Relaxed structures: Pnma Ni2Si(001) on P-4m2 InGaSb2(112) [zincblende (110)]

3 cells of Ni2Si(001) on 1 of InGaSb2(112), with [1-10] along [1-10]; the film is strained by +4.8% and −1.4% in the plane and −0.9% along its normal. The learned potential PET-MAD placed the film on the substrate, for up to three pairs of terminations. DFT then relaxed up to 6 Å on each side of the interface, with the rest of the substrate held and the rest of the film rigid, and the same atoms of each slab alone.

The interface (10 Ga, 10 In, 48 Ni, 20 Sb and 24 Si atoms), relaxed in r2SCAN+rVV10:
112
Lattice="6.2857 0 0 0 8.9621 0 0 0 48" pbc="T T F"
Sb 1.496 8.559 6.584
Sb 1.278 4.318 6.734
In 2.678 1.993 7.426
Ga 2.702 6.405 7.49
Ga 0.04 4.2 9.108
Sb 4.767 6.367 9.113
In 0.081 8.692 9.059
Sb 4.758 2.045 9.269
Sb 1.571 4.149 11.321
Ga 3.143 1.987 11.399
In 3.143 6.468 11.399
Sb 1.571 8.787 11.476
Sb 4.714 1.944 13.561
In 0 4.263 13.639
Ga 0 8.745 13.639
Sb 4.714 6.583 13.716
Sb 1.571 8.702 15.802
In 3.143 2.059 15.879
Ga 3.143 6.54 15.879
Sb 1.571 4.378 15.956
Sb 4.714 6.498 18.042
Ga 0 4.336 18.119
In 0 8.817 18.119
Sb 4.714 2.174 18.197
Sb 1.571 4.294 20.282
Ga 3.143 2.132 20.36
In 3.143 6.613 20.36
Sb 1.571 8.932 20.437
Sb 4.674 2.083 22.535
Ga 6.232 8.909 22.531
In 0.019 4.353 22.631
Sb 4.76 6.695 22.642
Sb 1.539 8.805 24.644
Ga 3.088 6.649 24.689
In 3.14 2.152 24.891
Sb 1.591 4.499 24.978
Sb 4.887 2.663 27.135
Sb 4.21 6.883 27.088
In 0.352 8.728 27.146
Ga 0.87 4.268 27.555
Ni 4.942 4.907 28.496
Ni 0.577 1.968 28.582
Ni 2.38 7.71 28.607
Si 2.511 3.038 28.932
Si 0.42 6.287 29.003
Si 4.238 8.922 29.073
Ni 2.489 5.292 29.497
Ni 4.524 2.245 29.578
Ni 0.212 8.488 29.672
Ni 2.383 0.942 30.195
Ni 0.294 3.972 30.303
Ni 4.613 6.818 30.307
Si 4.411 4.54 30.736
Si 0.262 1.666 30.818
Si 2.472 7.652 30.847
Ni 2.57 3.263 31.195
Ni 0.63 6.324 31.234
Ni 4.672 0.269 31.262
Ni 2.966 5.758 32.032
Ni 4.979 2.751 32.055
Ni 0.896 8.794 32.069
Si 3.129 1.427 32.425
Si 1.114 4.468 32.446
Si 5.339 7.43 32.445
Ni 1.015 2.195 33.006
Ni 5.235 5.145 32.959
Ni 3.163 8.122 33.047
Ni 5.244 0.678 33.718
Ni 3.137 3.663 33.705
Ni 1.057 6.651 33.717
Si 5.273 2.928 34.297
Si 3.178 5.915 34.297
Si 1.083 8.903 34.297
Ni 2.939 1.288 34.661
Ni 0.844 4.276 34.661
Ni 5.034 7.263 34.661
Ni 0.548 1.811 35.519
Ni 4.739 4.798 35.519
Ni 2.644 7.786 35.519
Si 4.5 0.172 35.882
Si 2.405 3.159 35.882
Si 0.31 6.146 35.882
Ni 4.539 2.428 36.485
Ni 2.444 5.415 36.485
Ni 0.349 8.402 36.485
Ni 2.445 0.934 37.132
Ni 0.349 3.922 37.132
Ni 4.54 6.909 37.132
Si 0.327 1.673 37.781
Si 4.518 4.66 37.781
Si 2.422 7.648 37.781
Ni 4.727 0.324 38.109
Ni 2.632 3.312 38.109
Ni 0.537 6.299 38.109
Ni 5.046 2.799 38.948
Ni 2.95 5.786 38.948
Ni 0.855 8.774 38.948
Si 3.148 1.445 39.303
Si 1.053 4.432 39.303
Si 5.243 7.42 39.303
Ni 1.001 2.159 40.072
Ni 5.191 5.147 40.072
Ni 3.096 8.134 40.072
Ni 5.245 0.702 40.531
Ni 3.149 3.689 40.531
Ni 1.054 6.676 40.531
Si 5.257 2.95 41.219
Si 3.162 5.937 41.219
Si 1.066 8.925 41.219
Ni 2.972 1.324 41.44
Ni 0.877 4.312 41.44
Ni 5.067 7.299 41.44

The strained slab of Pnma Ni2Si(001) alone (48 Ni and 24 Si atoms), relaxed in r2SCAN+rVV10:
72
Lattice="6.2857 0 0 0 8.9621 0 0 0 25.92" pbc="T T F"
Ni 0.567 1.826 6.605
Ni 4.749 4.811 6.605
Ni 2.663 7.804 6.605
Si 4.55 0.195 6.847
Si 2.455 3.183 6.846
Si 0.352 6.166 6.847
Ni 4.571 2.444 7.484
Ni 2.471 5.434 7.483
Ni 0.38 8.417 7.482
Ni 2.525 0.987 7.974
Ni 0.428 3.974 7.972
Ni 4.618 6.961 7.974
Si 0.339 1.672 8.737
Si 4.529 4.66 8.738
Si 2.432 7.645 8.737
Ni 4.732 0.319 9.113
Ni 2.636 3.306 9.113
Ni 0.539 6.292 9.114
Ni 5.043 2.789 9.925
Ni 2.946 5.774 9.926
Ni 0.853 8.763 9.925
Si 3.173 1.452 10.286
Si 1.075 4.438 10.286
Si 5.268 7.427 10.287
Ni 1.046 2.183 10.896
Ni 5.236 5.171 10.896
Ni 3.142 8.157 10.895
Ni 5.237 0.687 11.594
Ni 3.142 3.674 11.594
Ni 1.047 6.661 11.594
Si 5.265 2.938 12.168
Si 3.17 5.925 12.168
Si 1.075 8.912 12.168
Ni 2.931 1.298 12.533
Ni 0.836 4.285 12.533
Ni 5.026 7.273 12.533
Ni 0.54 1.821 13.39
Ni 4.731 4.808 13.39
Ni 2.636 7.795 13.39
Si 4.492 0.181 13.753
Si 2.397 3.169 13.753
Si 0.302 6.156 13.753
Ni 4.531 2.437 14.357
Ni 2.436 5.425 14.357
Ni 0.341 8.412 14.357
Ni 2.437 0.944 15.004
Ni 0.342 3.932 15.004
Ni 4.532 6.919 15.004
Si 0.319 1.683 15.652
Si 4.51 4.67 15.652
Si 2.414 7.657 15.652
Ni 4.72 0.334 15.98
Ni 2.624 3.321 15.98
Ni 0.529 6.309 15.98
Ni 5.038 2.809 16.819
Ni 2.943 5.796 16.819
Ni 0.847 8.783 16.819
Si 3.14 1.455 17.175
Si 1.045 4.442 17.175
Si 5.235 7.429 17.175
Ni 0.993 2.169 17.944
Ni 5.183 5.156 17.944
Ni 3.088 8.144 17.944
Ni 5.237 0.711 18.402
Ni 3.141 3.699 18.402
Ni 1.046 6.686 18.402
Si 5.249 2.96 19.091
Si 3.154 5.947 19.091
Si 1.058 8.934 19.091
Ni 2.964 1.334 19.311
Ni 0.869 4.321 19.311
Ni 5.059 7.309 19.311

The interface (10 Ga, 10 In, 48 Ni, 20 Sb and 24 Si atoms), relaxed in r2SCAN+rVV10:
112
Lattice="6.2857 0 0 0 8.9621 0 0 0 48" pbc="T T F"
Sb 1.496 8.559 6.561
Sb 1.278 4.318 6.711
In 2.678 1.993 7.403
Ga 2.702 6.405 7.467
In 0.081 8.692 9.036
Ga 0.04 4.2 9.084
Sb 4.767 6.367 9.09
Sb 4.758 2.045 9.246
Sb 1.571 4.149 11.298
Ga 3.143 1.987 11.376
In 3.143 6.468 11.376
Sb 1.571 8.787 11.453
Sb 4.714 1.944 13.538
In 0 4.263 13.616
Ga 0 8.745 13.616
Sb 4.714 6.583 13.693
Sb 1.571 8.702 15.778
In 3.143 2.059 15.856
Sb 1.571 4.378 15.933
Ga 3.143 6.54 15.856
Sb 4.714 6.498 18.019
Ga 0 4.336 18.096
In 0 8.817 18.096
Sb 4.714 2.174 18.174
Ga 3.143 2.132 20.336
Sb 1.571 4.294 20.259
In 3.143 6.613 20.336
Sb 1.571 8.932 20.414
Sb 4.618 2.013 22.56
In 6.252 4.272 22.56
Sb 4.826 6.7 22.558
Ga 0.019 8.914 22.601
Ga 3.047 6.778 24.475
Sb 1.615 4.536 24.801
Sb 1.46 8.844 24.89
In 3.162 2.183 25
Sb 4.362 6.295 26.753
Sb 5.164 1.929 27.077
Ga 0.36 4.686 27.147
In 0.834 7.57 27.444
Ni 4.812 8.703 28.4
Ni 2.427 5.71 28.542
Ni 0.523 2.955 28.787
Si 2.687 3.465 29.005
Si 0.45 0.692 29.218
Si 4.374 6.716 29.356
Ni 4.478 2.204 29.487
Ni 0.083 5.374 29.518
Ni 2.352 8.162 29.522
Ni 2.134 1.653 30.321
Ni 3.99 4.76 30.359
Ni 6.144 7.761 30.389
Si 3.985 0.32 30.636
Si 1.717 6.359 30.734
Si 5.837 3.515 30.767
Ni 1.758 4.058 31.267
Ni 6.032 1.193 31.362
Ni 3.822 7.127 31.494
Ni 3.894 2.63 31.971
Ni 5.957 5.628 32.029
Ni 1.756 8.588 32.016
Si 1.759 1.898 32.567
Si 3.821 4.874 32.614
Si 5.913 7.904 32.633
Ni 4.055 0.272 32.941
Ni 6.184 3.23 32.97
Ni 1.97 6.193 32.97
Ni 0.223 0.762 33.831
Ni 2.308 3.714 33.816
Ni 4.403 6.707 33.852
Si 4.644 2.073 34.18
Si 0.453 5.06 34.18
Si 2.548 8.048 34.18
Ni 2.51 1.342 34.784
Ni 4.605 4.329 34.784
Ni 0.414 7.316 34.784
Ni 0.413 2.839 35.459
Ni 2.509 5.826 35.459
Ni 4.604 8.813 35.459
Si 0.451 0.582 36.064
Si 2.547 3.569 36.064
Si 4.642 6.557 36.064
Ni 4.404 2.221 36.427
Ni 0.214 5.208 36.427
Ni 2.309 8.195 36.427
Ni 2.006 1.711 37.263
Ni 4.101 4.698 37.263
Ni 6.196 7.686 37.263
Si 3.846 0.387 37.672
Si 5.941 3.374 37.672
Si 1.751 6.361 37.672
Ni 5.999 1.099 38.233
Ni 1.808 4.087 38.233
Ni 3.904 7.074 38.233
Ni 3.915 2.586 38.888
Ni 6.01 5.573 38.888
Ni 1.819 8.561 38.888
Si 1.72 1.909 39.474
Si 3.816 4.896 39.474
Si 5.911 7.883 39.474
Ni 4.128 0.196 39.929
Ni 6.223 3.184 39.929
Ni 2.032 6.171 39.929
Ni 0.204 0.748 40.73
Ni 2.3 3.735 40.73
Ni 4.395 6.723 40.73
Si 4.621 2.087 41.137
Si 0.43 5.074 41.137
Si 2.525 8.061 41.137
Ni 2.536 1.325 41.443
Ni 4.631 4.313 41.443
Ni 0.441 7.3 41.443

The strained slab of Pnma Ni2Si(001) alone (48 Ni and 24 Si atoms), relaxed in r2SCAN+rVV10:
72
Lattice="6.2857 0 0 0 8.9621 0 0 0 25.92" pbc="T T F"
Ni 4.585 8.875 6.549
Ni 0.559 3.026 6.85
Ni 2.301 5.606 6.794
Si 0.355 0.741 7.032
Si 2.724 3.42 7.013
Si 4.29 6.708 7.049
Ni 2.243 8.175 7.442
Ni 4.531 2.207 7.474
Ni 6.238 5.417 7.473
Ni 6.067 7.785 8.21
Ni 2.097 1.616 8.252
Ni 4.052 4.731 8.274
Si 3.895 0.318 8.625
Si 5.852 3.516 8.74
Si 1.564 6.442 8.706
Ni 1.761 4.102 9.182
Ni 6.026 1.157 9.299
Ni 3.824 7.061 9.334
Ni 3.872 2.625 9.934
Ni 5.937 5.624 10.002
Ni 1.75 8.569 9.951
Si 1.723 1.9 10.49
Si 3.779 4.892 10.518
Si 5.864 7.914 10.486
Ni 4.027 0.262 10.885
Ni 6.163 3.218 10.915
Ni 1.946 6.206 10.901
Ni 2.272 3.728 11.738
Ni 0.185 0.744 11.759
Ni 4.369 6.729 11.769
Si 4.606 2.079 12.11
Si 0.416 5.066 12.11
Si 2.511 8.054 12.11
Ni 2.473 1.348 12.713
Ni 4.568 4.335 12.713
Ni 0.377 7.322 12.713
Ni 0.376 2.845 13.389
Ni 2.471 5.832 13.389
Ni 4.567 8.819 13.389
Si 0.414 0.588 13.993
Si 2.509 3.575 13.993
Si 4.604 6.562 13.993
Ni 4.367 2.227 14.356
Ni 0.176 5.214 14.356
Ni 2.272 8.201 14.356
Ni 1.968 1.717 15.192
Ni 4.064 4.704 15.192
Ni 6.159 7.691 15.192
Si 3.809 0.393 15.601
Si 5.904 3.38 15.601
Si 1.713 6.367 15.601
Ni 5.962 1.105 16.163
Ni 1.771 4.093 16.163
Ni 3.866 7.08 16.163
Ni 3.878 2.592 16.818
Ni 5.973 5.579 16.818
Ni 1.782 8.566 16.818
Si 1.683 1.915 17.403
Si 3.778 4.902 17.403
Si 5.874 7.889 17.403
Ni 4.09 0.202 17.858
Ni 6.186 3.19 17.858
Ni 1.995 6.177 17.858
Ni 0.167 0.754 18.66
Ni 2.262 3.741 18.66
Ni 4.358 6.728 18.66
Si 4.583 2.092 19.066
Si 0.393 5.08 19.066
Si 2.488 8.067 19.066
Ni 2.499 1.331 19.372
Ni 4.594 4.319 19.372
Ni 0.404 7.306 19.372

The interface (10 Ga, 10 In, 48 Ni, 20 Sb and 24 Si atoms), relaxed in r2SCAN+rVV10:
112
Lattice="6.2857 0 0 0 8.9621 0 0 0 48" pbc="T T F"
Sb 1.496 8.559 6.528
Sb 1.278 4.318 6.678
In 2.678 1.993 7.37
Ga 2.702 6.405 7.434
In 0.081 8.692 9.003
Ga 0.04 4.2 9.052
Sb 4.767 6.367 9.057
Sb 4.758 2.045 9.213
Ga 3.143 1.987 11.343
Sb 1.571 4.149 11.265
In 3.143 6.468 11.343
Sb 1.571 8.787 11.42
Sb 4.714 1.944 13.506
In 0 4.263 13.583
Ga 0 8.745 13.583
Sb 4.714 6.583 13.661
Sb 1.571 8.702 15.746
In 3.143 2.059 15.823
Ga 3.143 6.54 15.823
Sb 1.571 4.378 15.901
Sb 4.714 6.498 17.986
Sb 4.714 2.174 18.141
Ga 0 4.336 18.064
In 0 8.817 18.064
Sb 1.571 4.294 20.226
Ga 3.143 2.132 20.304
In 3.143 6.613 20.304
Sb 1.571 8.932 20.381
Ga 6.117 0.033 22.442
In 0.013 4.184 22.537
Sb 4.872 6.642 22.487
Sb 4.456 2.087 22.678
Ga 3.066 6.82 24.356
Sb 1.512 8.919 24.566
Sb 1.599 4.6 24.823
In 3.077 2.215 25.448
Sb 4.41 6.926 26.666
Ga 6.171 4.919 26.842
Sb 5.559 2.13 27.139
In 1.364 8.146 27.231
Si 2.87 2.592 28.479
Si 5.16 8.482 28.632
Si 1.178 5.647 28.689
Ni 0.981 1.166 28.886
Ni 5.018 3.922 28.897
Ni 3.096 7.013 28.872
Ni 4.651 1.488 29.571
Ni 0.718 7.671 29.735
Ni 2.715 4.489 29.752
Si 2.615 0.017 30.045
Si 4.534 5.806 30.14
Si 0.273 2.896 30.174
Ni 0.356 5.151 30.711
Ni 2.439 2.189 30.759
Ni 4.614 8.077 30.751
Ni 0.332 0.722 31.384
Ni 4.569 3.625 31.433
Ni 2.477 6.637 31.359
Si 4.467 1.361 31.929
Si 2.431 4.379 31.999
Si 0.349 7.391 31.987
Ni 2.618 0.033 32.33
Ni 0.575 3.063 32.387
Ni 4.766 6.045 32.367
Ni 2.976 2.527 33.218
Ni 0.894 5.542 33.197
Ni 5.077 8.536 33.204
Si 1.121 1.207 33.574
Si 5.329 4.217 33.59
Si 3.227 7.195 33.573
Ni 5.272 1.937 34.168
Ni 3.177 4.925 34.168
Ni 1.082 7.912 34.168
Ni 3.177 0.441 34.84
Ni 1.082 3.428 34.84
Ni 5.272 6.416 34.84
Si 3.217 2.699 35.446
Si 1.122 5.686 35.446
Si 5.312 8.674 35.446
Ni 0.883 1.059 35.811
Ni 5.073 4.047 35.811
Ni 2.978 7.034 35.811
Ni 4.776 1.572 36.651
Ni 2.681 4.559 36.651
Ni 0.586 7.547 36.651
Si 0.333 2.901 37.021
Si 4.523 5.889 37.021
Si 2.428 8.876 37.021
Ni 2.498 2.193 37.617
Ni 0.403 5.181 37.617
Ni 4.593 8.168 37.617
Ni 0.4 0.7 38.314
Ni 4.591 3.687 38.314
Ni 2.495 6.674 38.314
Si 4.511 1.395 38.876
Si 2.416 4.382 38.876
Si 0.321 7.369 38.876
Ni 2.689 0.09 39.207
Ni 0.594 3.077 39.207
Ni 4.785 6.065 39.207
Ni 3.022 2.575 40.133
Ni 0.926 5.563 40.133
Ni 5.117 8.55 40.133
Si 1.181 1.259 40.688
Si 5.372 4.247 40.688
Si 3.276 7.234 40.688
Ni 5.318 1.973 40.878
Ni 3.223 4.96 40.878
Ni 1.127 7.947 40.878
Ni 3.24 0.487 41.455
Ni 1.145 3.475 41.455
Ni 5.335 6.462 41.455

The strained slab of Pnma Ni2Si(001) alone (48 Ni and 24 Si atoms), relaxed in r2SCAN+rVV10:
72
Lattice="6.2857 0 0 0 8.9621 0 0 0 25.92" pbc="T T F"
Si 2.954 2.493 6.532
Si 5.232 8.579 6.542
Si 1.217 5.912 6.61
Ni 3.147 7.138 6.849
Ni 0.9 1.16 6.891
Ni 4.86 3.874 6.929
Ni 2.587 4.509 7.615
Ni 4.708 1.512 7.653
Ni 0.745 7.771 7.696
Si 2.643 0.097 7.885
Si 0.267 2.946 8.038
Si 4.44 5.782 8.028
Ni 0.297 5.202 8.554
Ni 2.392 2.209 8.737
Ni 4.618 8.078 8.676
Ni 2.45 6.602 9.278
Ni 0.268 0.75 9.359
Ni 4.516 3.62 9.406
Si 4.396 1.335 9.904
Si 2.375 4.381 9.884
Si 0.319 7.4 9.894
Ni 2.537 0 10.207
Ni 0.527 3.087 10.287
Ni 4.734 6.034 10.259
Ni 0.858 5.547 11.107
Ni 5.01 8.501 11.138
Ni 2.926 2.54 11.152
Si 1.09 1.225 11.493
Si 5.298 4.229 11.517
Si 3.17 7.176 11.475
Ni 5.226 1.938 12.082
Ni 3.13 4.925 12.082
Ni 1.035 7.912 12.082
Ni 3.13 0.441 12.755
Ni 1.035 3.428 12.755
Ni 5.226 6.416 12.755
Si 3.171 2.699 13.36
Si 1.075 5.687 13.36
Si 5.266 8.674 13.36
Ni 0.836 1.059 13.725
Ni 5.027 4.047 13.725
Ni 2.931 7.034 13.725
Ni 4.729 1.572 14.565
Ni 2.634 4.56 14.565
Ni 0.539 7.547 14.565
Si 0.286 2.901 14.935
Si 4.477 5.889 14.935
Si 2.381 8.876 14.935
Ni 2.451 2.193 15.531
Ni 0.356 5.181 15.531
Ni 4.547 8.168 15.531
Ni 0.353 0.7 16.228
Ni 4.544 3.687 16.228
Ni 2.449 6.674 16.228
Si 4.464 1.395 16.79
Si 2.369 4.382 16.79
Si 0.274 7.369 16.79
Ni 2.643 0.09 17.122
Ni 0.547 3.077 17.122
Ni 4.738 6.065 17.122
Ni 2.975 2.575 18.048
Ni 0.88 5.563 18.048
Ni 5.07 8.55 18.048
Si 1.135 1.26 18.603
Si 5.325 4.247 18.603
Si 3.23 7.234 18.603
Ni 5.271 1.973 18.793
Ni 3.176 4.96 18.793
Ni 1.081 7.947 18.793
Ni 3.193 0.487 19.369
Ni 1.098 3.475 19.369
Ni 5.288 6.462 19.369
